Relaxed crystal structures

Gd2RhAl6Si4 (R-3m), relaxed in r2SCAN:
{"group": "R-3m", "cell": {"a": 4.118, "c": 51.599}, "sites": [["Gd", "6c", 0, 0, 0.4334], ["Rh", "3a", 0, 0, 0], ["Al", "6c", 0, 0, 0.0486], ["Al", "6c", 0, 0, 0.1844], ["Al", "6c", 0, 0, 0.318], ["Si", "6c", 0, 0, 0.1353], ["Si", "6c", 0, 0, 0.2667]]}

V3Al2B2 (Cmmm), relaxed in r2SCAN:
{"group": "Cmmm", "cell": {"a": 2.978, "b": 17.736, "c": 3.056}, "sites": [["V", "2a", 0, 0, 0], ["V", "4i", 0, 0.1845, 0], ["Al", "4j", 0, 0.4079, 0.5], ["B", "4j", 0, 0.2768, 0.5]]}

Fe5Al4Si (R-3m), relaxed in revTPSS:
{"group": "R-3m", "cell": {"a": 3.981, "c": 24.378}, "sites": [["Si", "3a", 0, 0, 0], ["Fe", "6c", 0, 0, 0.0974], ["Al", "6c", 0, 0, 0.2], ["Fe", "6c", 0, 0, 0.3023], ["Al", "6c", 0, 0, 0.401], ["Fe", "3b", 0, 0, 0.5]]}

Rh3Al2B2 (Cmmm), relaxed in r2SCAN:
{"group": "Cmmm", "cell": {"a": 3.042, "b": 17.827, "c": 2.942}, "sites": [["Rh", "2a", 0, 0, 0], ["Rh", "4i", 0, 0.1772, 0], ["Al", "4j", 0, 0.4164, 0.5], ["B", "4j", 0, 0.2763, 0.5]]}
